Relaxed surfaces of TiB (Immm)

Miller indices refer to the conventional cell with roughly a = 3.3 Å, b = 3.1 Å, c = 21.9 Å. A slab's termination, or an adsorbate's site, needn't be the most stable one. Unless it was free, the lattice is the bulk crystal's, which may come from another functional.

A (101) slab (40 B and 40 Ti atoms), relaxed in r2SCAN with the first 28 atoms held:
80
Lattice="6.1013 0 0 1.5253 11.1203 0 0 0 27.2337" pbc="T T F"
Ti 1.525 6.801 11.566
Ti 4.576 6.801 11.566
B 1.525 4.306 11.935
B 4.576 4.306 11.935
B 3.051 3.348 12.077
B 6.101 3.348 12.077
Ti 3.051 0.477 12.502
Ti 6.101 0.477 12.502
B 1.525 8.727 12.927
B 4.576 8.727 12.927
B 3.051 7.769 13.069
B 6.101 7.769 13.069
Ti 3.051 5.273 13.439
Ti 6.101 5.273 13.439
Ti 1.525 2.867 13.795
Ti 4.576 2.867 13.795
B 1.525 0.716 14.114
B 4.576 0.716 14.114
Ti 3.051 9.685 14.432
Ti 6.101 9.685 14.432
Ti 1.525 7.278 14.788
Ti 4.576 7.278 14.788
B 1.525 4.783 15.158
B 4.576 4.783 15.158
B 3.051 3.825 15.3
B 6.101 3.825 15.3
Ti 3.051 0.954 15.725
Ti 6.101 0.954 15.725
B 5.286 10.821 7.354
B 6.916 10.821 7.355
Ti 4.574 1.809 7.622
Ti 1.521 1.505 7.932
Ti 6.102 8.756 8.016
Ti 3.051 8.967 8.093
Ti 1.533 6.359 8.372
Ti 4.567 6.364 8.374
B 3.05 3.092 8.612
B 6.099 3.102 8.604
B 1.526 3.771 8.748
B 4.574 3.852 8.752
Ti 1.513 10.904 9.436
Ti 4.588 10.908 9.435
B 1.524 8.269 9.692
B 4.577 8.271 9.693
B 3.051 7.314 9.814
B 6.1 7.288 9.829
Ti 3.047 4.826 10.204
Ti 6.104 4.822 10.206
Ti 1.524 2.381 10.608
Ti 4.577 2.376 10.562
B 1.525 0.244 10.923
B 4.576 0.229 10.926
Ti 3.051 9.205 11.235
Ti 6.101 9.193 11.242
B 1.525 9.2 16.155
B 4.576 9.2 16.155
B 3.051 8.257 16.288
B 6.101 8.257 16.287
Ti 3.05 5.758 16.649
Ti 6.101 5.757 16.649
Ti 1.525 3.346 17.038
Ti 4.576 3.346 17.038
B 1.525 1.208 17.339
B 4.576 1.206 17.339
Ti 3.051 10.19 17.681
Ti 6.101 10.19 17.681
Ti 1.525 7.702 18.015
Ti 4.576 7.702 18.014
B 3.051 4.371 18.468
B 6.101 4.37 18.469
B 1.525 5.208 18.475
B 4.576 5.208 18.475
Ti 3.051 1.394 18.728
Ti 6.101 1.395 18.728
B 1.525 9.563 19.236
B 4.576 9.562 19.236
B 3.051 8.751 19.361
B 6.101 8.751 19.361
Ti 3.051 6.264 19.768
Ti 6.101 6.264 19.768

A (103) slab (40 B and 40 Ti atoms), relaxed in r2SCAN with the first 32 atoms held:
80
Lattice="6.1013 0 0 1.5253 12.0368 0 0 0 26.6086" pbc="T T F"
Ti 1.525 3.971 11.315
Ti 4.576 3.971 11.315
B 1.525 10.707 11.887
B 4.576 10.707 11.887
B 1.525 6.182 12.115
B 4.576 6.182 12.115
B 1.525 1.984 12.198
B 4.576 1.984 12.198
B 3.051 9.822 12.28
B 6.101 9.822 12.28
B 3.051 5.297 12.508
B 6.101 5.297 12.508
Ti 3.051 12.033 13.08
Ti 6.101 12.033 13.08
Ti 3.051 7.517 13.304
Ti 6.101 7.517 13.304
Ti 3.051 2.645 13.686
Ti 6.101 2.645 13.686
Ti 1.525 9.81 14.068
Ti 4.576 9.81 14.068
Ti 1.525 5.293 14.292
Ti 4.576 5.293 14.292
B 1.525 12.03 14.864
B 4.576 12.03 14.864
B 1.525 7.505 15.092
B 4.576 7.505 15.092
B 1.525 3.306 15.175
B 4.576 3.306 15.175
B 3.051 11.145 15.257
B 6.101 11.145 15.257
B 3.051 6.619 15.485
B 6.101 6.619 15.485
Ti 6.101 4.882 7.471
Ti 1.523 11.907 8.009
Ti 4.579 11.862 8.008
Ti 1.433 7.184 8.196
Ti 4.669 7.183 8.195
Ti 1.496 2.689 8.395
Ti 4.605 2.691 8.394
B 1.532 9.399 8.987
B 4.57 9.398 8.989
B 1.52 4.834 9.111
B 4.581 4.835 9.111
B 1.535 0.675 9.171
B 4.566 0.679 9.171
B 3.051 8.543 9.205
B 6.102 8.589 9.208
B 3.05 3.966 9.478
B 6.101 3.949 9.571
Ti 3.046 10.729 10.129
Ti 6.106 10.737 10.133
Ti 3.051 6.226 10.298
Ti 6.101 6.195 10.308
Ti 3.052 1.349 10.695
Ti 6.101 1.361 10.685
Ti 1.529 8.481 11.093
Ti 4.573 8.483 11.091
Ti 1.522 1.315 16.015
Ti 4.572 1.335 16.019
Ti 6.102 8.797 16.208
Ti 3.036 8.87 16.207
Ti 3.068 4.143 16.461
Ti 6.087 4.17 16.466
Ti 1.439 11.12 17.093
Ti 4.638 11.133 17.091
Ti 1.66 6.511 17.346
Ti 4.513 6.675 17.342
B 1.544 8.947 18.029
B 4.497 9.01 18.044
B 3.028 1.195 18.133
B 6.093 1.21 18.134
B 1.508 0.478 18.193
B 4.563 0.53 18.16
Ti 1.529 2.943 18.34
B 3.027 8.133 18.333
B 6.088 9.556 18.266
B 5.286 4.82 18.405
B 3.646 4.85 18.458
Ti 4.538 2.734 18.711
Ti 3 10.195 19.112

A (118) slab (30 B and 30 Ti atoms), relaxed in r2SCAN:
60
Lattice="4.463 0 0 1.6463 14.1541 0 0 0 24.0774" pbc="T T F"
Ti 1.587 7.246 7.424
Ti 2.479 12.758 7.465
B 4.171 4.253 7.684
B 4.95 9.267 7.7
B 4.219 0.505 7.803
Ti 1.913 4.377 7.943
B 3.896 7.927 7.889
Ti 2.69 9.794 8.04
B 4.775 13.356 7.965
Ti 1.923 1.086 8.073
Ti 4.063 5.893 9.038
Ti 4.923 11.284 9.038
B 2.824 7.901 9.296
B 1.994 2.802 9.374
Ti 4.216 2.752 9.364
B 3.709 13.301 9.362
B 1.809 6.418 9.527
B 2.674 11.839 9.544
Ti 5.078 8.474 9.802
Ti 5.968 13.864 9.891
Ti 1.948 4.447 10.845
Ti 2.814 9.862 10.876
B 0.761 6.48 11.007
B 1.63 11.855 11.031
Ti 2.085 1.379 11.154
B 4.324 1.443 11.188
B 4.18 5.059 11.29
B 5.048 10.436 11.312
Ti 2.99 7.067 11.486
Ti 3.866 12.432 11.525
Ti 4.329 3.123 12.552
Ti 5.205 8.489 12.591
B 3.147 5.119 12.765
B 4.015 10.496 12.787
Ti 4.463 0.022 12.924
B 3.871 14.112 12.889
B 2.101 3.7 13.046
B 2.971 9.076 13.07
Ti 0.918 5.694 13.201
Ti 1.784 11.108 13.233
Ti 2.227 1.691 14.186
Ti 3.116 7.081 14.276
B 1.058 3.716 14.534
B 1.922 9.137 14.55
B 4.485 2.255 14.715
B 1.737 12.753 14.704
Ti 3.978 12.803 14.714
B 0.907 7.655 14.782
Ti 3.271 4.271 15.039
Ti 4.132 9.662 15.039
Ti 0.162 0.315 16.005
Ti 1.042 5.762 16.037
B 3.419 2.199 16.113
Ti 1.819 11.178 16.134
B 4.298 7.629 16.189
B 2.329 0.897 16.275
B 3.244 6.288 16.377
B 4.023 11.303 16.393
Ti 1.253 2.798 16.613
Ti 2.145 8.309 16.653
